Relaxed surfaces of BaSe3 (P-421m)

Miller indices refer to the conventional cell with roughly a = 7.3 Å, c = 4.3 Å. A slab's termination, or an adsorbate's site, needn't be the most stable one. Unless it was free, the lattice is the bulk crystal's, which may come from another functional.

A (111) slab (16 Ba and 48 Se atoms), relaxed in r2SCAN with the first 26 atoms held:
64
Lattice="8.5126 0 0 -4.3092 16.4707 0 0 0 29.0254" pbc="T T F"
Ba 7.382 0.873 12.528
Ba 2.049 4.99 12.528
Ba 5.228 9.108 12.528
Ba -0.106 13.226 12.528
Se 4.301 2.475 12.587
Se -0.281 7.566 12.587
Se 2.147 10.71 12.587
Se -2.436 15.801 12.587
Se 2.427 1.412 13.601
Se 0.272 9.648 13.601
Se -0.955 4.023 13.731
Se -3.11 12.259 13.731
Se 2.975 7.561 14.513
Se 0.82 15.796 14.513
Se 4.85 6.114 14.761
Se 2.695 14.349 14.761
Ba 5.228 2.536 15.834
Ba -0.106 6.654 15.834
Ba 3.073 10.771 15.834
Ba -2.261 14.889 15.834
Se 8.232 0.994 15.893
Se 2.147 4.138 15.893
Se 6.077 9.229 15.893
Se -0.008 12.373 15.893
Se 0.272 3.076 16.907
Se -1.882 11.311 16.907
Se 5.022 12.59 8.043
Se 1.071 2.412 8.195
Se -1.65 11.135 8.156
Se 6.507 0.854 9.212
Se 1.799 5.862 9.206
Se 4.253 8.957 9.243
Se -0.177 14.173 9.247
Ba -3.084 15.748 9.315
Ba 4.032 3.052 9.362
Ba -1.045 7.518 9.425
Ba 2.191 11.529 9.382
Se 2.408 7.887 10.312
Se 0.408 16.212 10.324
Se -0.943 10.615 10.381
Se 1.204 2.323 10.563
Se 5.192 5.805 11.021
Se 3.029 14.145 11.167
Se 7.08 4.372 11.423
Se 4.896 12.681 11.43
Se 5.442 5.674 17.019
Se 3.265 13.908 17.037
Se 0.956 9.205 17.898
Se 3.024 0.833 18.025
Se 2.813 7.693 18.123
Se 0.66 15.886 18.178
Ba 8.217 0.16 19.007
Ba 3.114 4.365 19.019
Se 6.016 2.67 19.14
Se -0.01 5.799 19.111
Ba 6.171 8.367 19.11
Ba 0.68 12.49 19.11
Se 3.815 10.962 19.272
Se -2.313 14.107 19.325
Se 6.739 4.663 20.196
Se 3.374 7.274 20.365
Se 1.291 15.4 20.4
Se 5.261 12.306 20.556
Se -1.447 10.915 21.103

A (001) slab (6 Ba and 18 Se atoms), relaxed in r2SCAN:
24
Lattice="7.3568 0 0 0 7.3568 0 0 0 28.4949" pbc="T T F"
Se 2.305 1.373 8.016
Se 5.052 5.983 8.016
Se 3.678 0 9.384
Ba 0 0 9.89
Ba 3.678 3.678 9.89
Se 0 3.678 10.684
Se 5.935 2.257 11.937
Se 1.422 5.1 11.937
Se 2.273 1.405 12.233
Se 5.084 5.951 12.233
Se 3.678 0 13.544
Ba 0 0 14.247
Ba 3.678 3.678 14.247
Se 0 3.678 14.951
Se 5.951 2.273 16.261
Se 1.405 5.084 16.261
Se 2.257 1.422 16.558
Se 5.1 5.935 16.558
Se 3.678 0 17.811
Ba 0 0 18.605
Ba 3.678 3.678 18.605
Se 0 3.678 19.111
Se 5.983 2.305 20.479
Se 1.373 5.052 20.479

A (111) slab (8 Ba and 24 Se atoms), relaxed in r2SCAN with the first 12 atoms held:
32
Lattice="8.5126 0 0 2.1546 8.2354 0 0 0 28.2439" pbc="T T F"
Ba 4.203 3.245 12.528
Ba 9.537 7.363 12.528
Se 1.122 1.643 12.587
Se 7.207 4.788 12.587
Se 7.76 2.705 13.601
Se 4.378 0.094 13.731
Se 1.951 4.792 14.513
Se 3.825 6.239 14.761
Ba 2.049 1.582 15.834
Ba 7.382 5.699 15.834
Se 5.053 3.124 15.893
Se 9.635 8.215 15.893
Se 6.114 8.006 8.032
Se 5.823 1.209 8.153
Se 3.287 3.353 9.258
Se 9.409 6.449 9.258
Ba 1.141 0.883 9.375
Ba 6.476 4.998 9.375
Se 6.534 1.759 10.363
Se 1.473 4.423 10.36
Se 4.126 6.471 11.183
Se 6.007 7.924 11.434
Se 5.597 1.035 16.934
Se 4.401 6.684 17.027
Se 8.317 3.135 17.94
Se 1.702 4.6 18.169
Ba 5.102 4.126 19.011
Ba 2.104 8.009 19.011
Se 2.897 1.465 19.139
Se 7.484 6.549 19.139
Se 5.699 7.686 20.191
Se 2.314 5.073 20.393

A (101) slab (6 Ba and 18 Se atoms), relaxed in r2SCAN:
24
Lattice="7.3568 0 0 0 8.5126 0 0 0 26.3338" pbc="T T F"
Se 1.379 7.872 7.879
Ba 0.023 2.154 8.801
Se 3.725 2.551 9.155
Se 6.032 5.361 9.235
Se 2.26 4.368 9.521
Se 0.087 7.22 9.75
Ba 3.596 7.342 10.316
Se 5.03 1.918 11.035
Se 1.406 1.343 11.676
Ba 7.33 4.386 12.214
Se 3.643 4.659 12.848
Se 5.947 7.401 13.047
Se 2.268 6.551 13.287
Se 7.322 0.781 13.486
Ba 3.651 1.054 14.12
Se 5.085 4.096 14.658
Se 1.352 3.522 15.298
Ba 7.274 6.611 16.018
Se 3.766 6.732 16.584
Se 5.939 1.072 16.813
Se 2.354 0.079 17.099
Se 0.047 2.889 17.178
Ba 3.702 3.286 17.533
Se 5.058 6.08 18.455

A (100) slab (4 Ba and 12 Se atoms), relaxed in r2SCAN:
16
Lattice="4.2827 0 0 0 7.3568 0 0 0 29.6441" pbc="T T F"
Se 2.131 5.738 7.861
Se 3.476 7.193 9.128
Ba 4.23 3.819 9.557
Se 2.178 1.337 10.531
Se 2.041 5.157 11.651
Ba 4.256 0.123 12.912
Se 0.727 3.742 13.058
Se 2.058 2.314 14.402
Se 2.225 5.993 15.242
Se 3.555 0.063 16.586
Ba 0.027 3.801 16.732
Se 2.242 1.479 17.993
Se 2.105 5.015 19.113
Ba 0.052 0.141 20.087
Se 0.807 3.515 20.516
Se 2.152 2.06 21.783
